Relaxed structures from a DFT study of Al(CH3)2F adsorbed on Al-terminated RuAl(100) precovered with 13.0 F per nm²

They can include metastable forms and reference structures, such as a clean host or a free molecule. Learned potentials proposed many of the starting structures, and made any amorphous part.

A slab (Al49C2F15H6Ru36), relaxed in rev-vdW-DF2 with the first 48 atoms held:
108
Lattice="10.7907 0 0 -4.1503 9.9606 0 0 0 27.5" pbc="T T F"
Al 0 0 6
Al 4.15 0.83 6
Al 8.3 1.66 6
Al 1.66 2.49 6
Al 5.81 3.32 6
Al -0.83 4.15 6
Al 3.32 4.98 6
Al 7.471 5.81 6
Al 0.83 6.64 6
Al 4.98 7.471 6
Al -1.66 8.3 6
Al 2.49 9.131 6
Ru 2.075 0.415 7.496
Ru 6.225 1.245 7.496
Ru -0.415 2.075 7.496
Ru 3.735 2.905 7.496
Ru 7.886 3.735 7.496
Ru 1.245 4.565 7.496
Ru 5.395 5.395 7.496
Ru -1.245 6.225 7.496
Ru 2.905 7.056 7.496
Ru 7.055 7.886 7.496
Ru 0.415 8.716 7.496
Ru 4.565 9.546 7.496
Al 0 0 8.993
Al 4.15 0.83 8.993
Al 8.3 1.66 8.993
Al 1.66 2.49 8.993
Al 5.81 3.32 8.993
Al -0.83 4.15 8.993
Al 3.32 4.98 8.993
Al 7.471 5.81 8.993
Al 0.83 6.64 8.993
Al 4.98 7.471 8.993
Al -1.66 8.3 8.993
Al 2.49 9.131 8.993
Ru 2.075 0.415 10.489
Ru 6.225 1.245 10.489
Ru -0.415 2.075 10.489
Ru 3.735 2.905 10.489
Ru 7.886 3.735 10.489
Ru 1.245 4.565 10.489
Ru 5.395 5.395 10.489
Ru -1.245 6.225 10.489
Ru 2.905 7.056 10.489
Ru 7.055 7.886 10.489
Ru 0.415 8.716 10.489
Ru 4.565 9.546 10.489
Al 0.025 0.021 11.914
Al 8.302 1.642 11.942
Al 5.788 3.322 11.921
Al 4.166 0.786 11.971
Al 1.615 2.48 11.983
Al -0.878 4.137 12.013
Al 3.29 5.005 12.001
Al 7.457 5.831 11.975
Al 0.858 6.653 11.992
Al 4.946 7.476 12.043
Al -1.627 8.316 11.97
Al 2.579 9.109 12.033
Ru 2.07 0.396 13.448
Ru 6.254 1.308 13.433
Ru 3.727 2.863 13.391
Ru 1.177 4.542 13.423
Ru 5.404 5.343 13.432
Ru -1.274 6.278 13.434
Ru -0.499 2.025 13.52
Ru 7.797 3.705 13.453
Ru 7.077 7.969 13.464
Ru 0.487 8.711 13.488
Ru 4.815 9.633 13.61
Ru 2.876 6.977 13.734
Al 2.619 9.225 14.842
Al 4.184 0.838 14.944
Al 1.675 2.498 14.928
Al 7.48 5.847 14.924
Al 3.306 4.813 15.01
Al 0.689 6.54 15.055
Al 4.965 7.399 15.104
Al 5.608 3.229 15.229
Al -1.066 4.195 15.174
Al -1.397 8.404 15.228
Al 8.086 1.756 15.302
Al 0.196 0.022 15.423
F 6.335 6.585 16.132
F 2.359 3.688 16.175
F 4.716 4.523 16.224
F 0.238 5.007 16.156
F 7.319 0.304 16.282
F 1.081 1.427 16.28
F 4.71 1.962 16.268
F 9.417 2.668 16.252
F 8.477 5.135 16.266
F -2.862 8.692 16.269
F -0.658 9.804 16.271
F 6.979 2.876 16.35
F -0.294 7.396 16.357
F 4.325 7.798 16.806
F 5.82 9.882 16.954
Al 5.046 8.77 18.22
H 7.285 7.474 18.467
H 2.618 9.39 18.845
H 7.816 0.841 18.998
C 6.421 7.712 19.102
C 3.623 9.713 19.161
H 6.001 6.754 19.451
H 6.797 8.234 19.997
H 3.694 9.543 20.246

A slab (Al49C2F15H6Ru36), relaxed in rev-vdW-DF2 with the first 48 atoms held:
108
Lattice="10.7907 0 0 -4.1503 9.9606 0 0 0 27.5" pbc="T T F"
Al 0 0 6
Al 4.15 0.83 6
Al 8.3 1.66 6
Al 1.66 2.49 6
Al 5.81 3.32 6
Al -0.83 4.15 6
Al 3.32 4.98 6
Al 7.471 5.81 6
Al 0.83 6.64 6
Al 4.98 7.471 6
Al -1.66 8.3 6
Al 2.49 9.131 6
Ru 2.075 0.415 7.496
Ru 6.225 1.245 7.496
Ru -0.415 2.075 7.496
Ru 3.735 2.905 7.496
Ru 7.886 3.735 7.496
Ru 1.245 4.565 7.496
Ru 5.395 5.395 7.496
Ru -1.245 6.225 7.496
Ru 2.905 7.056 7.496
Ru 7.055 7.886 7.496
Ru 0.415 8.716 7.496
Ru 4.565 9.546 7.496
Al 0 0 8.993
Al 4.15 0.83 8.993
Al 8.3 1.66 8.993
Al 1.66 2.49 8.993
Al 5.81 3.32 8.993
Al -0.83 4.15 8.993
Al 3.32 4.98 8.993
Al 7.471 5.81 8.993
Al 0.83 6.64 8.993
Al 4.98 7.471 8.993
Al -1.66 8.3 8.993
Al 2.49 9.131 8.993
Ru 2.075 0.415 10.489
Ru 6.225 1.245 10.489
Ru -0.415 2.075 10.489
Ru 3.735 2.905 10.489
Ru 7.886 3.735 10.489
Ru 1.245 4.565 10.489
Ru 5.395 5.395 10.489
Ru -1.245 6.225 10.489
Ru 2.905 7.056 10.489
Ru 7.055 7.886 10.489
Ru 0.415 8.716 10.489
Ru 4.565 9.546 10.489
Al 0.002 0 11.928
Al 8.315 1.653 11.93
Al 5.805 3.329 11.888
Al -1.649 8.333 11.906
Al 4.15 0.798 12.002
Al 1.678 2.418 12.007
Al -0.877 4.113 11.997
Al 3.337 5.042 11.989
Al 7.438 5.805 11.954
Al 0.88 6.679 11.986
Al 4.939 7.472 12.054
Al 2.487 9.117 12.062
Ru 3.801 2.919 13.387
Ru 1.243 4.542 13.354
Ru -1.265 6.269 13.357
Ru 7.141 7.945 13.393
Ru 6.295 1.389 13.521
Ru -0.418 1.98 13.483
Ru 7.758 3.653 13.482
Ru 5.434 5.321 13.499
Ru 0.319 8.708 13.502
Ru 4.592 9.643 13.493
Ru 1.999 0.25 13.629
Ru 2.812 6.972 13.893
Al -0.83 4.174 14.83
Al 1.707 2.513 14.907
Al 7.545 5.824 14.925
Al 5.038 7.412 14.89
Al 2.45 9.245 14.884
Al 4.186 0.934 14.96
Al 3.378 4.807 15.01
Al 0.596 6.583 14.997
Al 8.504 1.867 15.318
Al 0.257 0.301 15.708
Al 5.956 3.462 15.656
F 6.158 8.594 15.722
Al -1.522 8.603 15.756
F 2.306 3.806 16.107
F 0.105 5.183 16.086
F -2.51 7.034 16.107
F 4.787 2.151 16.241
F 9.391 3.252 16.259
F 0.986 1.806 16.446
F 4.623 4.557 16.362
F 7.043 4.826 16.379
F -0.119 7.59 16.403
F 3.714 0.011 16.453
F 9.412 0.753 16.49
F 7.165 2.297 16.506
F 4.615 7.163 16.716
Al 2.834 7.284 16.651
H 6.459 0.363 16.851
F -2.751 9.372 16.881
C 2.476 9.266 17.107
H 1.603 9.029 17.736
H 3.386 9.317 17.733
H 2.443 5.188 18.124
C 2.165 6.249 18.166
H 1.078 6.313 18.303
H 2.652 6.689 19.055

A slab (Al49C2F15H6Ru36), relaxed in rev-vdW-DF2 with the first 48 atoms held:
108
Lattice="10.7907 0 0 -4.1503 9.9606 0 0 0 27.5" pbc="T T F"
Al 0 0 6
Al 4.15 0.83 6
Al 8.3 1.66 6
Al 1.66 2.49 6
Al 5.81 3.32 6
Al -0.83 4.15 6
Al 3.32 4.98 6
Al 7.471 5.81 6
Al 0.83 6.64 6
Al 4.98 7.471 6
Al -1.66 8.3 6
Al 2.49 9.131 6
Ru 2.075 0.415 7.496
Ru 6.225 1.245 7.496
Ru -0.415 2.075 7.496
Ru 3.735 2.905 7.496
Ru 7.886 3.735 7.496
Ru 1.245 4.565 7.496
Ru 5.395 5.395 7.496
Ru -1.245 6.225 7.496
Ru 2.905 7.056 7.496
Ru 7.055 7.886 7.496
Ru 0.415 8.716 7.496
Ru 4.565 9.546 7.496
Al 0 0 8.993
Al 4.15 0.83 8.993
Al 8.3 1.66 8.993
Al 1.66 2.49 8.993
Al 5.81 3.32 8.993
Al -0.83 4.15 8.993
Al 3.32 4.98 8.993
Al 7.471 5.81 8.993
Al 0.83 6.64 8.993
Al 4.98 7.471 8.993
Al -1.66 8.3 8.993
Al 2.49 9.131 8.993
Ru 2.075 0.415 10.489
Ru 6.225 1.245 10.489
Ru -0.415 2.075 10.489
Ru 3.735 2.905 10.489
Ru 7.886 3.735 10.489
Ru 1.245 4.565 10.489
Ru 5.395 5.395 10.489
Ru -1.245 6.225 10.489
Ru 2.905 7.056 10.489
Ru 7.055 7.886 10.489
Ru 0.415 8.716 10.489
Ru 4.565 9.546 10.489
Al 7.438 5.806 11.94
Al 0.012 0.009 11.955
Al 4.193 0.797 11.962
Al 8.285 1.647 11.957
Al 1.617 2.476 11.96
Al 5.779 3.312 11.953
Al -0.872 4.139 11.996
Al 3.295 5.042 12.037
Al 0.891 6.652 12.023
Al -1.609 8.334 11.954
Al 2.561 9.092 12.049
Al 4.933 7.478 12.068
Ru 2.106 0.411 13.429
Ru 3.707 2.877 13.381
Ru 7.793 3.729 13.434
Ru 1.188 4.51 13.418
Ru -1.291 6.282 13.384
Ru 7.108 7.903 13.407
Ru 6.253 1.257 13.482
Ru -0.483 2.036 13.476
Ru 5.405 5.38 13.464
Ru 0.495 8.716 13.478
Ru 4.662 9.614 13.506
Ru 2.909 7.038 14.067
Al 4.173 0.868 14.932
Al 1.626 2.418 14.946
Al 7.522 5.826 14.928
Al 3.293 4.763 15.039
Al 0.622 6.491 14.979
Al -1.042 4.207 15.11
Al 8.127 1.949 15.239
Al 5.612 3.231 15.205
Al -1.366 8.405 15.195
Al 2.533 9.326 15.168
Al -3.759 9.881 15.227
Al 5.151 7.505 15.33
F 0.278 4.962 16.091
F 5.696 9.147 16.142
F 9.47 2.742 16.227
F 2.357 3.547 16.177
F 4.704 4.509 16.226
F 8.563 5.146 16.244
F 6.478 6.541 16.204
F 7.833 0.533 16.254
F 0.915 1.327 16.292
F 4.699 1.985 16.278
F -0.339 7.34 16.319
F -2.745 8.665 16.296
F -0.612 9.799 16.256
F 6.972 2.97 16.353
Al 2.656 7.209 16.838
H 5.762 0.081 17.13
F 4.399 7.336 17.055
C 1.933 9.029 17.403
H 1.03 8.59 17.854
H 2.421 4.939 18.124
C 2.042 5.964 18.218
H 2.7 9.201 18.18
H 0.951 5.921 18.32
H 2.462 6.391 19.147

A slab (Al49C2F15H6Ru36), relaxed in rev-vdW-DF2 with the first 48 atoms held:
108
Lattice="10.7907 0 0 -4.1503 9.9606 0 0 0 27.5" pbc="T T F"
Al 0 0 6
Al 4.15 0.83 6
Al 8.3 1.66 6
Al 1.66 2.49 6
Al 5.81 3.32 6
Al -0.83 4.15 6
Al 3.32 4.98 6
Al 7.471 5.81 6
Al 0.83 6.64 6
Al 4.98 7.471 6
Al -1.66 8.3 6
Al 2.49 9.131 6
Ru 2.075 0.415 7.496
Ru 6.225 1.245 7.496
Ru -0.415 2.075 7.496
Ru 3.735 2.905 7.496
Ru 7.886 3.735 7.496
Ru 1.245 4.565 7.496
Ru 5.395 5.395 7.496
Ru -1.245 6.225 7.496
Ru 2.905 7.056 7.496
Ru 7.055 7.886 7.496
Ru 0.415 8.716 7.496
Ru 4.565 9.546 7.496
Al 0 0 8.993
Al 4.15 0.83 8.993
Al 8.3 1.66 8.993
Al 1.66 2.49 8.993
Al 5.81 3.32 8.993
Al -0.83 4.15 8.993
Al 3.32 4.98 8.993
Al 7.471 5.81 8.993
Al 0.83 6.64 8.993
Al 4.98 7.471 8.993
Al -1.66 8.3 8.993
Al 2.49 9.131 8.993
Ru 2.075 0.415 10.489
Ru 6.225 1.245 10.489
Ru -0.415 2.075 10.489
Ru 3.735 2.905 10.489
Ru 7.886 3.735 10.489
Ru 1.245 4.565 10.489
Ru 5.395 5.395 10.489
Ru -1.245 6.225 10.489
Ru 2.905 7.056 10.489
Ru 7.055 7.886 10.489
Ru 0.415 8.716 10.489
Ru 4.565 9.546 10.489
Al 8.307 1.62 11.904
Al 5.818 3.326 11.946
Al 0.016 0.02 11.957
Al 4.18 0.821 11.975
Al 1.616 2.489 11.987
Al -0.832 4.19 11.961
Al 3.305 5.021 11.99
Al 7.408 5.79 12.007
Al 0.838 6.666 11.996
Al -1.638 8.321 11.95
Al 2.543 9.07 12.015
Al 4.956 7.435 12.07
Ru 2.093 0.402 13.439
Ru 6.306 1.253 13.411
Ru 3.725 2.913 13.383
Ru 7.939 3.646 13.43
Ru 1.199 4.571 13.437
Ru -1.32 6.291 13.436
Ru -0.547 2.104 13.476
Ru 7.102 7.935 13.48
Ru 0.431 8.737 13.493
Ru 4.695 9.599 13.543
Ru 5.353 5.267 13.575
Ru 2.847 6.98 13.683
Al 4.22 0.911 14.933
Al 1.642 2.48 14.874
Al 2.547 9.153 14.857
Al 5.874 3.173 15.003
Al 7.408 5.806 14.97
Al 0.649 6.643 15.046
Al 3.313 4.933 15.141
Al 5.04 7.413 15.055
Al -0.983 4.324 15.191
Al 0.191 0.098 15.27
Al -1.482 8.556 15.286
Al 8.321 1.471 15.601
F 4.731 2.238 16.149
F 2.413 3.595 16.095
F 1.058 1.463 16.249
F 9.558 2.836 16.205
F 0.317 5.146 16.201
F 6.377 6.612 16.226
F 7.132 2.693 16.311
F 8.494 5.154 16.27
F -0.466 7.467 16.336
F -2.971 8.861 16.327
F -0.619 9.946 16.31
F 7.076 0.146 16.353
F 9.586 0.392 16.45
F 4.368 7.878 16.715
F 3.801 5.407 16.854
H 1.591 8.059 17.933
Al 3.852 6.771 18.089
H 1.325 6.395 18.485
C 2.016 7.251 18.551
H 6.18 5.974 18.837
C 5.319 6.456 19.323
H 1.97 7.61 19.592
H 5.68 7.403 19.757
H 5.009 5.819 20.166

A slab (Al49C2F15H6Ru36), relaxed in rev-vdW-DF2 with the first 48 atoms held:
108
Lattice="10.7907 0 0 -4.1503 9.9606 0 0 0 27.5" pbc="T T F"
Al 0 0 6
Al 4.15 0.83 6
Al 8.3 1.66 6
Al 1.66 2.49 6
Al 5.81 3.32 6
Al -0.83 4.15 6
Al 3.32 4.98 6
Al 7.471 5.81 6
Al 0.83 6.64 6
Al 4.98 7.471 6
Al -1.66 8.3 6
Al 2.49 9.131 6
Ru 2.075 0.415 7.496
Ru 6.225 1.245 7.496
Ru -0.415 2.075 7.496
Ru 3.735 2.905 7.496
Ru 7.886 3.735 7.496
Ru 1.245 4.565 7.496
Ru 5.395 5.395 7.496
Ru -1.245 6.225 7.496
Ru 2.905 7.056 7.496
Ru 7.055 7.886 7.496
Ru 0.415 8.716 7.496
Ru 4.565 9.546 7.496
Al 0 0 8.993
Al 4.15 0.83 8.993
Al 8.3 1.66 8.993
Al 1.66 2.49 8.993
Al 5.81 3.32 8.993
Al -0.83 4.15 8.993
Al 3.32 4.98 8.993
Al 7.471 5.81 8.993
Al 0.83 6.64 8.993
Al 4.98 7.471 8.993
Al -1.66 8.3 8.993
Al 2.49 9.131 8.993
Ru 2.075 0.415 10.489
Ru 6.225 1.245 10.489
Ru -0.415 2.075 10.489
Ru 3.735 2.905 10.489
Ru 7.886 3.735 10.489
Ru 1.245 4.565 10.489
Ru 5.395 5.395 10.489
Ru -1.245 6.225 10.489
Ru 2.905 7.056 10.489
Ru 7.055 7.886 10.489
Ru 0.415 8.716 10.489
Ru 4.565 9.546 10.489
Al 4.16 0.872 11.915
Al 7.433 5.763 11.925
Al 4.966 7.467 11.934
Al 8.327 1.668 11.986
Al 1.652 2.516 11.973
Al 5.771 3.358 12.018
Al -0.815 4.115 11.988
Al 3.275 4.979 12.035
Al 0.831 6.609 12.019
Al -1.663 8.314 11.97
Al 2.526 9.131 11.958
Al -4.094 9.95 12.021
Ru 6.197 1.237 13.415
Ru -1.357 6.207 13.397
Ru 0.447 8.818 13.42
Ru 4.628 9.498 13.436
Ru 2.181 0.452 13.456
Ru -0.361 2.046 13.516
Ru 3.669 2.869 13.535
Ru 7.878 3.746 13.491
Ru 5.38 5.49 13.499
Ru 2.92 7.126 13.523
Ru 7.045 7.769 13.467
Ru 1.172 4.488 13.656
Al 8.287 1.651 14.781
Al 0.769 6.673 14.794
Al 3.305 5 14.936
Al 5.774 3.333 14.991
Al -1.527 8.223 14.953
Al -0.977 4.217 15.073
Al -3.882 9.778 15.134
Al 2.636 9.311 15.221
Al 4.389 0.925 15.274
Al 7.187 5.67 15.335
Al 4.972 7.616 15.345
Al 1.792 2.368 15.369
F -0.21 7.425 16.14
F 7.738 0.808 16.249
F 0.467 1.295 16.174
F -2.061 5.638 16.191
F 2.961 1.165 16.321
F 5.205 2.231 16.312
F 6.568 4.258 16.347
F 3.446 8.087 16.333
F -2.551 8.828 16.267
F 5.693 9.105 16.262
F 1.206 9.665 16.306
F 6.112 6.696 16.43
F 3.616 5.29 16.573
F -0.748 3.642 16.772
F 1.778 3.315 16.92
H 1.471 6.128 18.001
Al 0.493 3.743 18.163
C 0.738 5.614 18.643
H -0.202 6.186 18.606
H -0.155 1.333 18.797
C 0.17 2.233 19.341
H 1.121 5.69 19.673
H 1.08 1.965 19.902
H -0.605 2.466 20.089

A slab (Al48F14Ru36), relaxed in rev-vdW-DF2 with the first 48 atoms held:
98
Lattice="10.7907 0 0 -4.1503 9.9606 0 0 0 27.5" pbc="T T F"
Al 0 0 6
Al 4.15 0.83 6
Al 8.3 1.66 6
Al 1.66 2.49 6
Al 5.81 3.32 6
Al -0.83 4.15 6
Al 3.32 4.98 6
Al 7.471 5.81 6
Al 0.83 6.64 6
Al 4.98 7.471 6
Al -1.66 8.3 6
Al 2.49 9.131 6
Ru 2.075 0.415 7.496
Ru 6.225 1.245 7.496
Ru -0.415 2.075 7.496
Ru 3.735 2.905 7.496
Ru 7.886 3.735 7.496
Ru 1.245 4.565 7.496
Ru 5.395 5.395 7.496
Ru -1.245 6.225 7.496
Ru 2.905 7.056 7.496
Ru 7.055 7.886 7.496
Ru 0.415 8.716 7.496
Ru 4.565 9.546 7.496
Al 0 0 8.993
Al 4.15 0.83 8.993
Al 8.3 1.66 8.993
Al 1.66 2.49 8.993
Al 5.81 3.32 8.993
Al -0.83 4.15 8.993
Al 3.32 4.98 8.993
Al 7.471 5.81 8.993
Al 0.83 6.64 8.993
Al 4.98 7.471 8.993
Al -1.66 8.3 8.993
Al 2.49 9.131 8.993
Ru 2.075 0.415 10.489
Ru 6.225 1.245 10.489
Ru -0.415 2.075 10.489
Ru 3.735 2.905 10.489
Ru 7.886 3.735 10.489
Ru 1.245 4.565 10.489
Ru 5.395 5.395 10.489
Ru -1.245 6.225 10.489
Ru 2.905 7.056 10.489
Ru 7.055 7.886 10.489
Ru 0.415 8.716 10.489
Ru 4.565 9.546 10.489
Al 0.033 0.015 11.932
Al 8.285 1.673 11.922
Al 5.778 3.323 11.933
Al -1.588 8.321 11.945
Al 4.174 0.784 11.977
Al 1.606 2.466 11.986
Al -0.881 4.153 12.018
Al 3.28 5.016 12.017
Al 7.457 5.8 11.959
Al 0.867 6.64 12.02
Al 2.548 9.101 12.026
Al 4.961 7.488 12.051
Ru 6.25 1.311 13.447
Ru 3.702 2.864 13.39
Ru 1.173 4.513 13.444
Ru 5.394 5.35 13.438
Ru 7.166 7.922 13.418
Ru 2.086 0.382 13.467
Ru -0.519 2.034 13.503
Ru 7.786 3.711 13.473
Ru -1.293 6.289 13.456
Ru 0.489 8.696 13.501
Ru 4.695 9.688 13.472
Ru 2.933 6.997 13.816
Al 2.6 9.234 14.873
Al 4.179 0.826 14.952
Al 1.592 2.391 14.97
Al 3.259 4.79 15.037
Al 7.429 5.866 14.977
Al 5.136 7.55 14.998
Al 0.715 6.508 15.061
Al 5.576 3.235 15.22
Al -1.095 4.211 15.19
Al 8.038 1.797 15.324
Al -1.335 8.386 15.298
Al -3.848 9.789 15.299
F 2.307 3.553 16.181
F 4.643 4.498 16.229
F 0.221 4.971 16.178
F 6.185 6.551 16.18
F 5.556 9.022 16.209
F 7.389 0.305 16.3
F 0.847 1.272 16.302
F 4.671 1.976 16.26
F 9.371 2.674 16.263
F 8.444 5.166 16.298
F -0.587 9.782 16.315
F 6.929 2.899 16.373
F -0.214 7.37 16.39
F -2.769 8.624 16.359
